Relaxed structures from a DFT study of an O vacancy near the interface of amorphous Al2O3 on amorphous InGaZn4O7

They can include metastable forms and reference structures, such as a clean host or a free molecule. Learned potentials proposed many of the starting structures, and made any amorphous part.

A periodic cell (Al52Ga11In11O154Zn44, charge +1, net moment 1 μB), relaxed in r2SCAN:
272
Lattice="11 0 0 0 11 0 0 0 25.5228" pbc="T T T"
Al 3.6 1.321 0.009
Zn 0.549 1.312 0.239
O 8.545 7.742 0.156
Zn 3.136 4.221 0.347
O 5.162 4.332 0.321
Al 10.646 4.548 0.355
Zn 5.077 8.668 0.373
Ga 6.641 0.558 0.45
Zn 2.151 7.026 0.523
Zn 10.486 7.896 0.46
O 7.066 9.799 0.525
In 7.552 5.817 0.65
O 3.2 8.86 0.815
Zn 8.563 2.372 1.394
O 5.967 7.237 1.419
O 3.89 1.939 1.649
O 2.807 5.606 1.581
O 10.348 1.576 1.804
O 7.671 4.046 2.025
O 6.818 1.438 2.052
O 10.753 4.468 2.148
O 0.803 7.651 2.1
In 7.703 8.477 2.104
In 5.618 3.281 2.289
Zn 4.408 6.526 2.367
O 8.66 6.628 2.557
Zn 1.184 5.745 2.691
Zn 2.332 8.963 2.668
Zn 10.698 10.919 2.816
O 9.484 9.407 2.932
O 1.637 10.752 2.905
Ga 3.002 1.01 3.031
Zn 0.26 2.776 3.183
O 4.78 4.926 3.376
In 8.88 4.847 3.645
Zn 10.412 7.744 3.569
O 3.741 7.929 3.621
O 6.887 9.626 3.612
O 4.356 0.038 3.784
Zn 6.272 0.672 3.805
O 2.115 2.493 3.771
O 5.497 2.543 4.352
Zn 5.224 8.971 4.433
O 1.86 5.502 4.51
Ga 8.588 10.049 4.576
O 10.134 3.377 4.712
In 3.333 3.898 4.72
O 10.243 0.194 4.784
Zn 5.671 5.78 4.876
O 0.865 8.404 4.856
O 9.909 6.305 5.046
Zn 2.552 7.339 5.09
O 7.623 0.47 5.327
O 7.51 5.044 5.276
Zn 0.896 10.322 5.375
O 6.311 7.42 5.567
Zn 4.264 0.554 5.667
O 8.895 8.65 5.732
In 0.302 4.819 5.798
Zn 9.401 1.597 5.91
Ga 8.083 6.892 5.909
O 4.612 4.656 6.127
O 2.417 0.259 6.164
In 6.426 3.249 6.177
O 5.02 9.786 6.189
In 10.69 7.934 6.633
O 1.816 3.593 6.655
O 3.244 7.747 6.837
Zn 6.609 10.829 6.891
O 5.365 1.483 7.006
Zn 1.531 1.663 7.045
O 8.186 2.482 7.141
Zn 5.348 8.191 7.256
O 0.736 9.536 7.406
Zn 2.844 9.626 7.388
O 0.561 6.169 7.452
O 10.705 1.494 7.581
O 8.751 6.949 7.718
Zn 4.689 5.133 8.006
O 6.257 4.054 8.213
Zn 2.346 6.802 8.226
O 6.741 9.632 8.401
Zn 9.719 2.877 8.539
Ga 1.989 3.846 8.523
O 5.611 6.779 8.53
Zn 4.253 1.195 8.568
Zn 0.055 10.86 8.642
Zn 7.014 2.37 8.792
O 2.576 2.127 8.879
Zn 7.313 5.636 8.853
O 3.855 10.312 8.915
Zn 10.262 5.727 8.982
O 3.118 5.138 9.137
In 8.323 8.539 9.173
O 8.804 4.481 9.331
O 0.41 4.002 9.418
O 9.534 10.146 9.687
O 2.366 7.741 9.849
O 5.713 1.395 9.92
O 8.585 2.049 10.069
Zn 5.703 10.242 10.072
O 1.177 10.969 10.25
O 10.453 7.155 10.265
O 7.544 7.074 10.423
Zn 5.532 7.278 10.395
In 2.86 9.611 10.686
Ga 8.584 0.38 10.822
In 2.165 1.696 10.971
Ga 8.448 3.681 11.105
Ga 1.1 7.263 11.063
Zn 3.488 5.106 11.225
O 4.783 8.845 11.242
O 6.626 3.903 11.34
O 7.215 10.323 11.318
Ga 5.432 2.474 11.378
Zn 0.438 4.394 11.381
Zn 10.802 9.976 11.412
O 3.728 3.184 11.505
Zn 9 6.947 11.735
O 3.509 0.316 11.805
O 9.633 4.938 11.831
O 4.963 6.135 11.94
O 1.727 5.767 12.048
O 1.216 8.813 12.049
O 9.794 0.418 12.192
O 0.752 2.658 12.161
O 9.426 8.639 12.654
Zn 6.494 5.301 12.765
O 8.483 2.642 12.876
Zn 4.763 7.84 12.974
Zn 7.763 9.567 13.011
O 5.666 1.614 13.112
Ga 10.211 1.979 13.132
Al 4.149 0.525 13.406
O 8.03 6.22 13.607
Zn 0.039 8.57 13.696
Zn 9.698 5.274 13.786
O 3.041 7.519 13.869
Zn 4.339 3.253 14.043
Al 2.037 6.06 14.015
Ga 7.139 2.411 14.101
Zn 1.605 2.679 14.137
O 6.362 8.295 14.109
O 2.757 4.42 14.228
O 0.256 6.655 14.236
O 3.226 1.654 14.29
O 6.212 4.061 14.325
O 4.259 9.974 14.32
O 0.232 1.243 14.422
O 10.558 3.721 14.384
O 7.237 10.608 14.601
O 1.27 9.61 14.834
Al 2.891 8.91 14.927
Al 7.607 7.298 14.969
Al 5.811 9.736 15.25
Al 0.41 10.988 15.553
O 7.821 1.864 15.752
O 9.078 7.814 15.841
Al 8.166 0.157 15.961
Al 5.929 4.749 16.049
O 4.394 5.681 16.015
O 1.868 5.996 16.002
O 9.758 10.409 15.962
O 4.618 3.23 16.148
Al 10.782 3.753 16.104
Al 2.998 4.419 16.143
Al 0.227 6.687 16.061
O 1.521 3.243 16.262
O 6.902 6.338 16.256
O 5.346 0.139 16.558
O 10.126 5.399 16.586
O 3.232 8.409 16.574
O 6.378 8.87 16.701
O 7.415 4.119 16.979
Al 9.775 8.946 16.965
O 0.964 0.5 17.065
Al 4.861 1.767 17.095
O 0.376 8.171 17.074
O 9.883 2.821 17.23
Al 3.544 6.475 17.403
Al 1.646 1.981 17.529
Al 7.986 2.501 17.511
Al 8.537 5.378 17.502
O 7.771 10.975 17.711
Al 6.454 7.443 17.804
Al 1.976 8.649 17.809
O 3.108 4.702 17.939
O 3.317 1.532 17.955
Al 6.108 10.227 17.97
O 6.192 2.302 18.205
O 5.058 6.54 18.445
O 7.81 6.59 18.598
O 2.481 7.206 18.633
O 9.513 9.376 18.675
O 1.118 2.919 18.936
O 2.275 10.004 18.86
O 8.803 1.862 19.086
Al 10.206 3.042 19.073
O 9.182 4.544 19.064
O 6.016 8.807 19.085
Al 8.975 0.097 19.219
O 5.126 0.123 19.343
Al 3.363 0.337 19.262
Al 2.536 4.151 19.488
Al 5.783 3.069 19.717
O 1.155 5.306 20.05
O 3.996 3.061 20.146
O 6.48 4.669 20.066
Al 8.212 5.572 20.143
Al 5.215 5.905 20.081
Al 10.044 8.434 20.059
O 10.724 0.226 20.227
O 0.774 8.374 20.172
Al 2.055 6.955 20.33
Al 1.214 10.117 20.42
O 9.398 6.911 20.502
O 7.795 10.749 20.544
O 3.586 5.543 20.618
Al 5.072 8.635 20.565
O 2.479 0.396 20.803
Al 6.161 0.318 20.856
O 10.51 3.015 20.923
O 3.384 8.263 21.053
O 6.01 2.061 21.178
O 5.859 7.139 21.215
Al 0.542 4.356 21.364
Al 10.789 1.406 21.618
O 9.584 9.139 21.637
O 5.345 9.966 21.665
Al 4.371 2.583 21.878
O 2.127 3.744 21.986
O 8.371 5.464 22.058
O 1.897 6.612 22.164
Al 9.086 7.241 22.211
Al 8.445 10.412 22.206
Al 3.181 5.23 22.416
O 0.984 10.048 22.367
O 9.29 1.048 22.461
Al 2.368 0.289 22.59
O 4 1.105 22.779
O 4.635 4.075 22.819
Al 3.051 7.976 22.816
O 1.08 1.599 22.907
O 10.849 4.807 22.946
O 6.889 0.305 22.992
Al 6.078 7.258 23.045
O 7.699 7.984 22.963
Al 9.095 4.502 23.309
O 4.315 6.595 23.303
O 10.489 7.456 23.285
Al 10.656 9.28 23.363
Al 5.086 10.547 23.378
Al 7.99 1.658 23.452
O 3.296 9.781 23.495
Al 1.618 3.23 23.729
Al 0.869 6.32 23.702
O 9.019 9.947 23.895
O 2.262 5.028 24.084
O 5.772 8.834 24.078
Al 5.18 4.988 24.218
O 6.616 5.938 24.203
O 2.021 7.783 24.281
Al 7.74 8.909 24.552
O 3.01 2.712 24.719
Al 2.138 9.538 25.01
O 5.027 0.37 25.085
O 0.416 3.148 25.124
O 9.038 4.637 25.086
O 0.328 9.469 25.075
O 7.871 1.712 25.176
O 2.155 0.307 25.425
O 0.308 6.114 25.444

A periodic cell (Al52Ga11In11O154Zn44, charge +1, net moment 1 μB), relaxed in r2SCAN:
272
Lattice="11 0 0 0 11 0 0 0 25.5228" pbc="T T T"
Al 3.58 1.334 0.042
Zn 3.471 4.378 0.136
O 8.534 7.74 0.148
Zn 0.551 1.36 0.256
O 5.452 3.978 0.262
Al 10.688 4.565 0.407
Zn 5.032 8.628 0.38
Ga 6.615 0.547 0.482
Zn 2.201 7.034 0.473
Zn 10.476 7.855 0.535
O 7.073 9.802 0.561
In 7.53 5.809 0.688
O 3.155 8.857 0.795
Zn 8.588 2.304 1.437
O 5.971 7.227 1.422
O 2.941 5.62 1.488
O 3.92 1.867 1.694
O 10.381 1.563 1.84
O 7.747 3.997 2.05
O 6.86 1.378 2.105
O 0.834 7.598 2.112
In 7.722 8.472 2.109
O 10.819 4.481 2.184
In 5.674 3.202 2.317
Zn 4.446 6.522 2.412
O 8.644 6.598 2.535
Zn 1.325 5.701 2.65
Zn 2.337 8.926 2.677
Zn 10.719 10.896 2.826
O 9.523 9.368 2.94
O 1.656 10.711 2.957
Ga 3.029 0.965 3.065
Zn 0.304 2.763 3.206
O 4.841 4.887 3.355
In 8.925 4.833 3.649
Zn 10.466 7.718 3.591
O 3.766 7.921 3.63
O 6.924 9.593 3.642
Zn 6.296 0.622 3.844
O 2.145 2.451 3.808
O 4.385 10.991 3.821
O 5.493 2.511 4.388
O 1.934 5.474 4.489
Zn 5.246 8.959 4.457
Ga 8.622 10.025 4.592
O 10.174 3.362 4.727
In 3.394 3.851 4.718
O 10.267 0.17 4.793
Zn 5.715 5.76 4.865
O 0.91 8.386 4.87
O 9.949 6.292 5.026
Zn 2.591 7.314 5.104
O 7.655 0.445 5.348
O 7.55 5.029 5.282
Zn 0.942 10.313 5.361
O 6.338 7.4 5.575
Zn 4.298 0.542 5.697
O 8.928 8.627 5.745
In 0.356 4.815 5.777
Zn 9.429 1.586 5.916
Ga 8.111 6.873 5.918
O 4.648 4.654 6.122
O 2.446 0.254 6.176
In 6.454 3.241 6.191
O 5.052 9.772 6.214
In 10.724 7.931 6.643
O 1.852 3.588 6.656
O 3.273 7.738 6.846
Zn 6.643 10.812 6.915
O 5.402 1.47 7.034
Zn 1.551 1.661 7.042
O 8.208 2.471 7.145
Zn 5.378 8.175 7.269
O 0.589 6.159 7.441
O 0.761 9.535 7.412
Zn 2.864 9.615 7.399
O 10.727 1.496 7.58
O 8.779 6.93 7.723
Zn 4.699 5.12 8.005
O 6.266 4.04 8.221
Zn 2.368 6.794 8.23
O 6.767 9.605 8.416
Zn 9.729 2.876 8.539
Ga 1.999 3.845 8.524
O 5.617 6.762 8.54
Zn 4.261 1.194 8.58
Zn 0.067 10.861 8.638
Zn 7.02 2.353 8.794
O 2.588 2.128 8.886
Zn 7.313 5.626 8.869
O 3.87 10.31 8.923
Zn 10.263 5.726 8.962
O 3.13 5.135 9.14
In 8.36 8.52 9.186
O 8.81 4.478 9.331
O 0.415 4.007 9.41
O 9.543 10.153 9.685
O 2.354 7.752 9.84
O 5.718 1.391 9.931
O 8.59 2.049 10.068
Zn 5.71 10.23 10.069
O 10.436 7.166 10.244
O 1.185 10.978 10.247
O 7.542 7.067 10.426
Zn 5.534 7.28 10.4
In 2.862 9.616 10.689
Ga 8.582 0.38 10.818
In 2.165 1.703 10.974
Ga 1.082 7.277 11.047
Ga 8.445 3.684 11.1
Zn 3.48 5.112 11.227
O 4.78 8.844 11.245
O 6.623 3.911 11.33
O 7.214 10.327 11.317
Ga 5.433 2.48 11.378
Zn 0.432 4.403 11.37
Zn 10.809 10.001 11.409
O 3.728 3.191 11.515
Zn 8.992 6.949 11.741
O 3.501 0.32 11.81
O 9.629 4.944 11.826
O 4.953 6.14 11.943
O 1.714 5.783 12.034
O 1.206 8.82 12.041
O 9.787 0.427 12.192
O 0.744 2.668 12.153
O 9.412 8.647 12.647
Zn 6.487 5.305 12.758
O 8.468 2.647 12.87
Zn 4.752 7.844 12.977
Zn 7.756 9.582 13.013
O 5.659 1.62 13.111
Ga 10.199 1.992 13.127
Al 4.141 0.537 13.409
O 8.02 6.229 13.595
Zn 0.025 8.583 13.683
Zn 9.685 5.278 13.78
O 3.023 7.536 13.863
Zn 4.327 3.269 14.027
Al 2.016 6.078 14
Ga 7.127 2.419 14.1
Zn 1.595 2.687 14.125
O 6.355 8.316 14.099
O 2.74 4.436 14.206
O 0.232 6.666 14.217
O 3.219 1.669 14.289
O 6.198 4.069 14.316
O 4.242 9.986 14.323
O 0.229 1.247 14.405
O 10.535 3.719 14.375
O 7.22 10.631 14.597
O 1.247 9.615 14.834
Al 2.873 8.923 14.926
Al 7.594 7.309 14.953
Al 5.798 9.753 15.241
Al 0.382 10.997 15.541
O 7.806 1.883 15.755
O 9.06 7.824 15.837
O 9.726 10.425 15.949
Al 8.137 0.177 15.967
Al 5.909 4.766 16.036
O 4.373 5.705 15.982
O 1.844 6.019 15.975
Al 0.2 6.706 16.043
O 4.606 3.248 16.143
Al 10.766 3.759 16.093
Al 2.982 4.443 16.111
O 1.508 3.258 16.239
O 6.866 6.355 16.224
O 5.335 0.158 16.55
O 10.112 5.407 16.566
O 3.206 8.425 16.578
O 6.364 8.891 16.693
O 7.397 4.134 16.972
Al 9.75 8.968 16.955
O 0.926 0.52 17.052
Al 4.847 1.784 17.095
O 0.343 8.183 17.073
O 9.868 2.839 17.23
Al 3.523 6.505 17.374
Al 1.635 1.99 17.499
Al 7.968 2.519 17.517
Al 8.534 5.377 17.493
O 7.741 0.01 17.723
Al 6.435 7.451 17.781
Al 1.94 8.661 17.812
O 3.296 1.527 17.937
O 3.095 4.735 17.895
Al 6.079 10.239 17.965
O 6.176 2.313 18.214
O 5.035 6.556 18.424
O 7.768 6.569 18.563
O 2.436 7.203 18.612
O 9.502 9.442 18.662
O 1.121 2.932 18.904
O 2.197 10.034 18.853
O 8.796 1.898 19.101
Al 10.215 3.069 19.075
O 9.198 4.571 19.057
O 6.017 8.818 19.079
Al 8.927 0.136 19.237
O 5.075 0.112 19.334
Al 3.313 0.34 19.258
Al 2.548 4.162 19.423
Al 5.763 3.069 19.736
Al 10.031 8.494 20.03
O 3.964 3.091 20.078
O 6.488 4.665 20.07
O 1.204 5.271 20.066
Al 8.203 5.575 20.127
Al 5.235 5.922 20.059
O 0.742 8.39 20.183
O 10.645 0.228 20.329
Al 2.077 6.952 20.322
O 9.294 7.007 20.409
Al 1.175 10.134 20.442
O 3.619 5.578 20.634
Al 5.068 8.63 20.561
O 7.756 10.788 20.576
O 2.429 0.408 20.814
Al 6.086 0.322 20.853
O 10.56 3.036 20.915
O 3.339 8.329 20.963
O 5.909 2.05 21.184
O 5.892 7.142 21.188
Al 0.683 4.284 21.383
Al 10.684 1.461 21.69
O 9.535 9.137 21.672
O 5.3 9.963 21.674
Al 4.176 2.643 21.849
O 2.298 3.686 22.043
O 8.445 5.523 22.051
O 1.879 6.65 22.132
Al 8.923 7.39 22.073
Al 8.405 10.509 22.248
O 0.94 10.014 22.413
O 9.136 1.212 22.519
Al 3.347 5.339 22.492
Al 2.315 0.32 22.611
Al 2.999 8.08 22.737
O 3.934 1.141 22.781
O 4.735 4.087 22.798
O 1.018 1.624 22.939
O 6.819 0.277 23.036
O 0.064 4.759 22.982
O 7.599 7.97 23.005
Al 5.974 7.211 23.091
O 4.231 6.836 23.161
O 10.274 7.196 23.29
Al 9.449 5.32 23.443
Al 10.596 9.24 23.398
Al 5.044 10.553 23.394
Al 7.746 1.733 23.486
O 3.253 9.825 23.493
Al 0.988 6.325 23.69
Al 1.636 3.282 23.782
O 8.985 9.941 23.888
Al 5.908 4.231 24.094
O 2.366 5.09 24.085
O 5.745 8.857 24.133
O 6.559 5.843 24.196
O 1.948 7.835 24.224
Al 7.682 8.919 24.568
O 3.029 2.74 24.756
Al 2.087 9.554 24.999
O 5.005 0.388 25.098
O 9.104 4.771 25.078
O 0.267 9.417 25.089
O 7.881 1.681 25.217
O 0.444 3.182 25.173
O 2.119 0.318 25.431
O 0.362 6.116 25.424

A periodic cell (Al52Ga11In11O154Zn44, charge +1, net moment 1 μB), relaxed in r2SCAN:
272
Lattice="11 0 0 0 11 0 0 0 25.5228" pbc="T T T"
Al 3.599 1.332 0.039
Zn 0.547 1.321 0.238
O 8.551 7.751 0.165
Zn 3.198 4.272 0.304
O 5.258 4.08 0.35
Al 10.667 4.558 0.357
Zn 5.066 8.639 0.364
Ga 6.632 0.553 0.465
Zn 2.182 7.028 0.473
Zn 10.499 7.908 0.455
O 7.061 9.797 0.539
In 7.599 5.832 0.68
O 3.191 8.862 0.798
Zn 8.576 2.353 1.416
O 5.98 7.225 1.419
O 2.866 5.632 1.55
O 3.899 1.901 1.687
O 10.363 1.573 1.813
O 7.703 4.03 2.044
O 6.847 1.405 2.079
O 10.788 4.474 2.145
O 0.817 7.645 2.092
In 7.712 8.484 2.111
In 5.648 3.231 2.342
Zn 4.439 6.527 2.398
O 8.66 6.619 2.554
Zn 1.228 5.748 2.666
Zn 2.34 8.945 2.658
Zn 10.704 10.916 2.82
O 9.498 9.396 2.941
O 1.642 10.726 2.956
Ga 3.01 0.985 3.059
Zn 0.281 2.781 3.185
O 4.798 4.904 3.381
Zn 10.437 7.736 3.569
O 3.754 7.927 3.624
O 6.904 9.61 3.635
In 8.896 4.843 3.656
O 4.372 0.015 3.806
Zn 6.291 0.638 3.826
O 2.125 2.476 3.791
O 5.511 2.514 4.383
Zn 5.229 8.969 4.45
O 1.879 5.498 4.494
Ga 8.609 10.04 4.592
O 10.153 3.378 4.712
In 3.338 3.888 4.732
O 10.257 0.187 4.79
Zn 5.684 5.771 4.885
O 0.88 8.395 4.858
O 9.919 6.306 5.038
Zn 2.565 7.333 5.093
O 7.642 0.456 5.346
O 7.523 5.038 5.285
Zn 0.933 10.322 5.347
O 6.322 7.412 5.574
Zn 4.289 0.559 5.684
In 0.318 4.825 5.79
O 8.908 8.646 5.752
Zn 9.416 1.588 5.92
Ga 8.095 6.887 5.919
O 4.623 4.647 6.133
O 2.437 0.265 6.163
In 6.443 3.246 6.191
O 5.031 9.782 6.207
In 10.708 7.942 6.637
O 1.827 3.596 6.651
O 3.258 7.742 6.836
Zn 6.627 10.818 6.908
O 5.39 1.477 7.029
Zn 1.54 1.662 7.04
O 8.202 2.482 7.145
Zn 5.363 8.185 7.267
O 0.571 6.171 7.446
O 0.758 9.542 7.403
Zn 2.861 9.625 7.387
O 10.718 1.497 7.581
O 8.761 6.938 7.725
Zn 4.693 5.123 8.013
O 6.262 4.047 8.222
Zn 2.357 6.802 8.226
O 6.752 9.613 8.41
Zn 9.727 2.879 8.541
Ga 1.992 3.847 8.521
O 5.612 6.769 8.537
Zn 4.257 1.195 8.578
Zn 0.066 10.86 8.637
Zn 7.019 2.361 8.796
O 2.581 2.129 8.877
Zn 7.313 5.633 8.863
O 3.862 10.312 8.919
Zn 10.259 5.73 8.972
O 3.119 5.138 9.138
In 8.343 8.53 9.185
O 8.807 4.481 9.333
O 0.41 4.006 9.411
O 9.541 10.152 9.682
O 2.359 7.748 9.843
O 5.717 1.391 9.928
O 8.589 2.049 10.068
Zn 5.707 10.236 10.072
O 1.183 10.975 10.247
O 10.443 7.164 10.253
O 7.542 7.07 10.428
Zn 5.533 7.279 10.398
In 2.862 9.613 10.687
Ga 8.586 0.38 10.818
In 2.166 1.7 10.971
Ga 8.447 3.683 11.103
Ga 1.09 7.271 11.053
Zn 3.483 5.109 11.227
O 4.782 8.845 11.244
O 6.625 3.907 11.335
O 7.22 10.32 11.313
Ga 5.433 2.477 11.379
Zn 0.435 4.397 11.374
Zn 10.806 9.989 11.409
O 3.728 3.186 11.503
Zn 8.997 6.947 11.74
O 3.506 0.318 11.808
O 9.632 4.941 11.827
O 4.958 6.136 11.94
O 1.719 5.774 12.036
O 1.212 8.817 12.044
O 9.793 0.423 12.191
O 0.749 2.662 12.156
O 9.422 8.645 12.648
Zn 6.491 5.303 12.761
O 8.477 2.645 12.87
Zn 4.76 7.84 12.976
Zn 7.762 9.573 13.01
O 5.664 1.618 13.111
Ga 10.207 1.986 13.13
Al 4.148 0.529 13.408
O 8.026 6.223 13.601
Zn 0.034 8.578 13.69
Zn 9.692 5.274 13.781
O 3.031 7.525 13.859
Zn 4.336 3.26 14.038
Al 2.025 6.068 14.003
Ga 7.136 2.417 14.098
Zn 1.603 2.68 14.132
O 6.361 8.302 14.105
O 2.751 4.426 14.211
O 0.241 6.66 14.216
O 3.226 1.659 14.292
O 6.21 4.067 14.32
O 4.255 9.977 14.32
O 0.231 1.242 14.413
O 10.547 3.718 14.378
O 7.233 10.619 14.595
O 1.264 9.612 14.833
Al 2.886 8.912 14.921
Al 7.604 7.301 14.963
Al 5.81 9.742 15.245
Al 0.399 10.99 15.549
O 7.82 1.874 15.748
O 9.081 7.811 15.832
Al 8.159 0.166 15.957
Al 5.923 4.759 16.043
O 4.387 5.696 15.991
O 1.851 6.005 15.975
Al 0.207 6.696 16.042
O 9.746 10.409 15.958
O 4.615 3.242 16.142
Al 10.775 3.757 16.097
Al 2.989 4.436 16.121
O 1.516 3.252 16.247
O 6.893 6.346 16.247
O 5.344 0.145 16.55
O 10.119 5.401 16.576
O 3.226 8.406 16.569
O 6.389 8.883 16.695
O 7.408 4.126 16.978
Al 9.762 8.948 16.963
O 0.944 0.514 17.059
Al 4.855 1.774 17.085
O 0.363 8.174 17.065
O 9.878 2.829 17.227
Al 3.545 6.494 17.384
Al 1.64 1.989 17.513
Al 7.982 2.507 17.511
Al 8.537 5.378 17.501
O 7.765 10.997 17.709
Al 6.456 7.452 17.798
Al 1.96 8.645 17.799
O 3.308 1.529 17.935
O 3.103 4.725 17.91
Al 6.103 10.237 17.966
O 6.184 2.306 18.199
O 5.056 6.548 18.427
O 7.81 6.594 18.589
O 2.464 7.202 18.618
O 9.488 9.378 18.673
O 2.244 10.008 18.84
O 1.119 2.931 18.918
O 8.802 1.877 19.09
Al 10.21 3.053 19.072
O 9.184 4.551 19.063
O 6.011 8.816 19.077
Al 8.963 0.109 19.217
Al 3.341 0.332 19.24
O 5.103 0.122 19.334
Al 2.538 4.172 19.45
Al 5.768 3.083 19.705
O 1.171 5.294 20.047
O 3.974 3.093 20.096
O 6.475 4.679 20.058
Al 8.202 5.567 20.141
Al 5.218 5.928 20.069
Al 10.011 8.433 20.061
O 10.701 0.225 20.226
O 0.743 8.373 20.159
Al 2.051 6.961 20.319
Al 1.196 10.113 20.404
O 9.364 6.912 20.514
O 7.773 10.779 20.538
O 3.595 5.571 20.622
Al 5.063 8.647 20.56
Al 6.13 0.34 20.849
O 2.454 0.407 20.783
O 10.542 3.017 20.925
O 3.345 8.319 21
O 5.951 2.076 21.162
O 5.873 7.156 21.193
Al 0.607 4.334 21.371
Al 10.789 1.403 21.619
O 9.536 9.136 21.638
O 5.334 9.978 21.666
Al 4.275 2.612 21.832
O 2.212 3.741 22.013
O 8.381 5.429 22.069
O 1.869 6.63 22.144
Al 9.051 7.23 22.223
Al 8.424 10.436 22.195
O 0.957 10.058 22.355
O 9.289 1.059 22.471
Al 3.243 5.317 22.459
Al 2.356 0.301 22.574
O 3.975 1.132 22.759
O 4.683 4.08 22.802
Al 3.012 8.038 22.77
O 1.081 1.616 22.909
O 10.898 4.786 22.947
O 6.874 0.33 22.985
O 7.662 7.907 23.016
Al 6.002 7.238 23.062
O 4.251 6.752 23.19
Al 9.149 4.493 23.303
O 10.464 7.455 23.283
Al 10.627 9.283 23.357
Al 5.074 10.571 23.376
Al 7.988 1.65 23.471
O 3.271 9.822 23.485
Al 1.64 3.251 23.739
Al 0.87 6.344 23.686
O 8.978 9.943 23.881
O 2.285 5.062 24.09
O 5.769 8.862 24.088
O 6.54 5.9 24.247
Al 5.449 4.597 24.254
O 1.98 7.827 24.252
Al 7.711 8.898 24.553
O 3.034 2.729 24.732
Al 2.119 9.56 25.003
O 5.026 0.401 25.078
O 0.433 3.157 25.127
O 9.056 4.646 25.078
O 0.301 9.504 25.069
O 7.863 1.718 25.193
O 0.319 6.125 25.435
O 2.152 0.321 25.455
